Relaxed structures from a DFT study of SiIOH adsorbed on Si-terminated Mo3Si(110)

They can include metastable forms and reference structures, such as a clean host or a free molecule. Learned potentials proposed many of the starting structures, and made any amorphous part.

A slab (HIMo48OSi25), relaxed in rev-vdW-DF2 with the first 32 atoms held:
76
Lattice="11.9807 0 0 -3.9936 11.2955 0 0 0 25" pbc="T T F"
Si 5.99 0 6
Si 9.984 1.412 6
Si 1.997 2.824 6
Si 5.99 4.236 6
Si -1.997 5.648 6
Si 1.997 7.06 6
Si 5.99 8.472 6
Si -1.997 9.884 6
Mo 0.499 0.706 6.865
Mo 3.494 0.706 6.865
Mo -0.499 3.53 6.865
Mo 8.486 3.53 6.865
Mo 4.493 6.354 6.865
Mo 7.488 6.354 6.865
Mo 0.499 9.178 6.865
Mo 3.494 9.178 6.865
Mo 7.987 0.706 7.729
Mo 5.99 2.118 7.729
Mo 3.994 3.53 7.729
Mo 1.997 4.942 7.729
Mo 0 6.354 7.729
Mo -1.997 7.766 7.729
Mo 7.987 9.178 7.729
Mo 5.99 10.589 7.729
Mo 1.498 2.118 8.594
Mo 10.483 2.118 8.594
Mo 6.489 4.942 8.594
Mo 9.485 4.942 8.594
Mo 2.496 7.766 8.594
Mo 5.491 7.766 8.594
Mo -1.498 10.589 8.594
Mo 1.498 10.589 8.594
Si 0.001 0.013 9.439
Si 3.994 1.398 9.436
Si 7.991 2.822 9.43
Si -0.008 4.223 9.431
Si 4.005 5.657 9.44
Si 7.971 7.049 9.439
Si 0.008 8.477 9.428
Si 3.984 9.884 9.445
Mo 9.412 0.631 10.324
Mo 6.563 0.78 10.347
Mo 5.454 3.441 10.318
Mo 2.565 3.615 10.321
Mo 1.439 6.268 10.318
Mo -1.439 6.44 10.316
Mo -2.562 9.089 10.313
Mo 6.522 9.277 10.321
Mo 0.004 2.128 11.15
Mo -0.024 10.567 11.133
Mo 1.991 0.706 11.152
Mo 9.985 3.535 11.154
Mo 7.988 4.945 11.161
Mo 5.988 6.351 11.162
Mo 3.989 7.757 11.164
Mo 1.992 9.159 11.155
Mo 4.416 2.043 12.063
Mo 0.453 4.874 12.102
Mo 3.547 5.001 12.12
Mo 8.445 7.71 12.112
Mo -0.457 7.827 12.104
Mo 7.543 10.679 12.088
Mo 7.611 2.267 12.204
Mo 4.416 10.465 12.193
Si 5.941 0.004 12.673
Si 9.962 1.347 12.686
Si 2.039 2.887 12.692
Si 5.943 4.173 12.704
Si -1.952 5.713 12.686
Si 1.952 6.988 12.691
Si 6.053 8.53 12.684
Si -2.049 9.821 12.685
Si 6.96 1.358 14.374
I 4.252 10.458 15.157
O 6.203 1.919 15.734
H 5.812 1.271 16.343

A slab (HIMo48OSi25), relaxed in rev-vdW-DF2 with the first 32 atoms held:
76
Lattice="11.9807 0 0 -3.9936 11.2955 0 0 0 25" pbc="T T F"
Si 5.99 0 6
Si 9.984 1.412 6
Si 1.997 2.824 6
Si 5.99 4.236 6
Si -1.997 5.648 6
Si 1.997 7.06 6
Si 5.99 8.472 6
Si -1.997 9.884 6
Mo 0.499 0.706 6.865
Mo 3.494 0.706 6.865
Mo -0.499 3.53 6.865
Mo 8.486 3.53 6.865
Mo 4.493 6.354 6.865
Mo 7.488 6.354 6.865
Mo 0.499 9.178 6.865
Mo 3.494 9.178 6.865
Mo 7.987 0.706 7.729
Mo 5.99 2.118 7.729
Mo 3.994 3.53 7.729
Mo 1.997 4.942 7.729
Mo 0 6.354 7.729
Mo -1.997 7.766 7.729
Mo 7.987 9.178 7.729
Mo 5.99 10.589 7.729
Mo 1.498 2.118 8.594
Mo 10.483 2.118 8.594
Mo 6.489 4.942 8.594
Mo 9.485 4.942 8.594
Mo 2.496 7.766 8.594
Mo 5.491 7.766 8.594
Mo -1.498 10.589 8.594
Mo 1.498 10.589 8.594
Si 11.976 0 9.436
Si 3.989 1.405 9.43
Si 8.001 2.835 9.436
Si -0.005 4.225 9.431
Si 3.993 5.644 9.445
Si 7.983 7.06 9.444
Si 0.003 8.483 9.435
Si 3.983 9.868 9.435
Mo 9.436 0.612 10.305
Mo 6.553 0.795 10.313
Mo 5.447 3.441 10.315
Mo 1.433 6.271 10.312
Mo -1.435 6.436 10.313
Mo 6.539 9.261 10.322
Mo 2.548 3.586 10.37
Mo -2.559 9.125 10.357
Mo 1.99 0.698 11.123
Mo -0.021 2.108 11.118
Mo 0.031 10.603 11.122
Mo 9.982 3.534 11.154
Mo 7.985 4.939 11.156
Mo 5.989 6.351 11.159
Mo 3.994 7.76 11.158
Mo 2 9.167 11.153
Mo 4.457 2.046 12.091
Mo 7.532 2.182 12.11
Mo 0.442 4.885 12.1
Mo 3.564 5.033 12.082
Mo 8.413 7.665 12.077
Mo -0.443 7.813 12.1
Mo 4.442 10.517 12.085
Mo 7.541 10.699 12.162
Si 6.057 0.053 12.676
Si 9.914 1.361 12.664
Si 5.944 4.168 12.697
Si -1.956 5.712 12.688
Si 1.952 6.989 12.691
Si 6.042 8.548 12.696
Si -2 9.766 12.741
Si 1.981 2.929 12.785
Si 2.188 0.734 13.696
O 3.459 0.851 14.778
H 3.892 0.009 15.016
I 0.014 0.189 15.067

A slab (HIMo48OSi25), relaxed in rev-vdW-DF2 with the first 32 atoms held:
76
Lattice="11.9807 0 0 -3.9936 11.2955 0 0 0 25" pbc="T T F"
Si 5.99 0 6
Si 9.984 1.412 6
Si 1.997 2.824 6
Si 5.99 4.236 6
Si -1.997 5.648 6
Si 1.997 7.06 6
Si 5.99 8.472 6
Si -1.997 9.884 6
Mo 0.499 0.706 6.865
Mo 3.494 0.706 6.865
Mo -0.499 3.53 6.865
Mo 8.486 3.53 6.865
Mo 4.493 6.354 6.865
Mo 7.488 6.354 6.865
Mo 0.499 9.178 6.865
Mo 3.494 9.178 6.865
Mo 7.987 0.706 7.729
Mo 5.99 2.118 7.729
Mo 3.994 3.53 7.729
Mo 1.997 4.942 7.729
Mo 0 6.354 7.729
Mo -1.997 7.766 7.729
Mo 7.987 9.178 7.729
Mo 5.99 10.589 7.729
Mo 1.498 2.118 8.594
Mo 10.483 2.118 8.594
Mo 6.489 4.942 8.594
Mo 9.485 4.942 8.594
Mo 2.496 7.766 8.594
Mo 5.491 7.766 8.594
Mo -1.498 10.589 8.594
Mo 1.498 10.589 8.594
Si 3.99 1.394 9.44
Si 7.993 2.833 9.435
Si -0.006 4.223 9.428
Si 4.001 5.657 9.432
Si 7.969 7.056 9.442
Si 0.006 8.487 9.438
Si 3.988 9.868 9.438
Si 7.984 11.291 9.446
Mo 9.441 0.618 10.295
Mo 6.571 0.765 10.322
Mo 5.429 3.44 10.318
Mo 2.557 3.611 10.318
Mo 1.433 6.265 10.319
Mo -1.439 6.443 10.313
Mo -2.571 9.108 10.315
Mo 6.52 9.268 10.358
Mo 9.992 3.539 11.145
Mo 3.98 7.752 11.143
Mo 2.001 0.709 11.165
Mo 0.003 2.117 11.159
Mo 7.986 4.94 11.153
Mo 5.975 6.331 11.151
Mo 1.986 9.164 11.164
Mo 0.003 10.592 11.165
Mo 4.456 2.045 12.11
Mo 7.541 2.205 12.08
Mo 0.451 4.871 12.096
Mo 3.541 5.003 12.107
Mo 8.441 7.679 12.082
Mo -0.459 7.818 12.114
Mo 4.418 10.495 12.204
Mo 7.587 10.741 12.191
Si 9.899 1.365 12.644
Si 6.045 0.06 12.708
Si 2.047 2.886 12.688
Si 5.945 4.167 12.69
Si -1.954 5.708 12.684
Si 1.954 6.993 12.69
Si 6.053 8.457 12.709
Si -2.031 9.797 12.68
Si 5.208 10.037 14.443
I 7.494 10.946 15.182
H 3.826 8.956 15.851
O 4.692 9.4 15.882

A slab (HIMo48OSi25), relaxed in rev-vdW-DF2 with the first 32 atoms held:
76
Lattice="11.9807 0 0 -3.9936 11.2955 0 0 0 25" pbc="T T F"
Si 5.99 0 6
Si 9.984 1.412 6
Si 1.997 2.824 6
Si 5.99 4.236 6
Si -1.997 5.648 6
Si 1.997 7.06 6
Si 5.99 8.472 6
Si -1.997 9.884 6
Mo 0.499 0.706 6.865
Mo 3.494 0.706 6.865
Mo -0.499 3.53 6.865
Mo 8.486 3.53 6.865
Mo 4.493 6.354 6.865
Mo 7.488 6.354 6.865
Mo 0.499 9.178 6.865
Mo 3.494 9.178 6.865
Mo 7.987 0.706 7.729
Mo 5.99 2.118 7.729
Mo 3.994 3.53 7.729
Mo 1.997 4.942 7.729
Mo 0 6.354 7.729
Mo -1.997 7.766 7.729
Mo 7.987 9.178 7.729
Mo 5.99 10.589 7.729
Mo 1.498 2.118 8.594
Mo 10.483 2.118 8.594
Mo 6.489 4.942 8.594
Mo 9.485 4.942 8.594
Mo 2.496 7.766 8.594
Mo 5.491 7.766 8.594
Mo -1.498 10.589 8.594
Mo 1.498 10.589 8.594
Si 0.008 0.013 9.434
Si 3.98 1.403 9.442
Si 7.99 2.834 9.43
Si -0.002 4.229 9.437
Si 4.005 5.66 9.438
Si 7.985 7.043 9.444
Si 0.002 8.476 9.442
Si 3.983 9.87 9.435
Mo 9.421 0.615 10.319
Mo 6.547 0.791 10.318
Mo 5.428 3.444 10.319
Mo 2.531 3.622 10.319
Mo 1.451 6.275 10.299
Mo -1.426 6.405 10.348
Mo -2.561 9.094 10.315
Mo 6.551 9.262 10.317
Mo 9.972 3.508 11.127
Mo 1.994 0.709 11.165
Mo -0.012 2.107 11.155
Mo 7.979 4.926 11.157
Mo 5.995 6.357 11.161
Mo 3.996 7.773 11.162
Mo 2.002 9.182 11.162
Mo 0.001 10.597 11.159
Mo 4.441 2.062 12.113
Mo 7.533 2.179 12.108
Mo 3.552 5.022 12.08
Mo 8.444 7.717 12.112
Mo -0.421 7.873 12.061
Mo 4.45 10.533 12.105
Mo 7.527 10.655 12.11
Mo 0.416 4.819 12.185
Si 6.034 0.071 12.688
Si 9.944 1.367 12.697
Si 2.038 2.894 12.7
Si 5.943 4.174 12.688
Si -2.01 5.703 12.722
Si 1.938 6.968 12.679
Si 6.038 8.537 12.69
Si -2.042 9.823 12.688
Si -0.296 5.001 14.493
O -0.036 6.187 15.614
I 10.582 3.154 15.825
H -0.426 6.059 16.495

A slab (HIMo48OSi25), relaxed in rev-vdW-DF2 with the first 32 atoms held:
76
Lattice="11.9807 0 0 -3.9936 11.2955 0 0 0 25" pbc="T T F"
Si 5.99 0 6
Si 9.984 1.412 6
Si 1.997 2.824 6
Si 5.99 4.236 6
Si -1.997 5.648 6
Si 1.997 7.06 6
Si 5.99 8.472 6
Si -1.997 9.884 6
Mo 0.499 0.706 6.865
Mo 3.494 0.706 6.865
Mo -0.499 3.53 6.865
Mo 8.486 3.53 6.865
Mo 4.493 6.354 6.865
Mo 7.488 6.354 6.865
Mo 0.499 9.178 6.865
Mo 3.494 9.178 6.865
Mo 7.987 0.706 7.729
Mo 5.99 2.118 7.729
Mo 3.994 3.53 7.729
Mo 1.997 4.942 7.729
Mo 0 6.354 7.729
Mo -1.997 7.766 7.729
Mo 7.987 9.178 7.729
Mo 5.99 10.589 7.729
Mo 1.498 2.118 8.594
Mo 10.483 2.118 8.594
Mo 6.489 4.942 8.594
Mo 9.485 4.942 8.594
Mo 2.496 7.766 8.594
Mo 5.491 7.766 8.594
Mo -1.498 10.589 8.594
Mo 1.498 10.589 8.594
Si 0.013 0.01 9.441
Si 3.978 1.399 9.442
Si 7.995 2.829 9.429
Si -0.008 4.234 9.434
Si 3.994 5.66 9.439
Si 7.986 7.044 9.437
Si 0.005 8.467 9.432
Si 3.987 9.875 9.426
Mo 9.427 0.62 10.317
Mo 6.548 0.792 10.316
Mo 5.425 3.443 10.313
Mo 2.532 3.627 10.326
Mo 1.428 6.269 10.336
Mo -2.531 9.085 10.316
Mo 6.557 9.264 10.317
Mo -1.425 6.424 10.359
Mo 7.957 4.918 11.134
Mo 4.005 7.782 11.139
Mo 2.002 9.186 11.145
Mo 1.993 0.697 11.16
Mo -0.001 2.116 11.166
Mo 9.979 3.517 11.15
Mo 5.982 6.353 11.155
Mo -0.001 10.586 11.166
Mo 4.453 2.057 12.11
Mo 7.531 2.181 12.104
Mo 3.539 5.026 12.109
Mo 8.411 7.704 12.068
Mo 4.448 10.527 12.105
Mo 7.541 10.649 12.113
Mo 0.409 4.804 12.174
Mo -0.359 7.888 12.199
Si 6.037 0.062 12.685
Si 9.938 1.343 12.687
Si 2.063 2.869 12.688
Si 5.932 4.171 12.687
Si 9.891 5.651 12.696
Si 2.015 7.028 12.683
Si 6.029 8.54 12.687
Si -2.04 9.808 12.707
Si -0.611 6.593 14.283
O 0.281 5.094 14.444
H 1.164 5.123 14.865
I -1.327 7.115 16.6
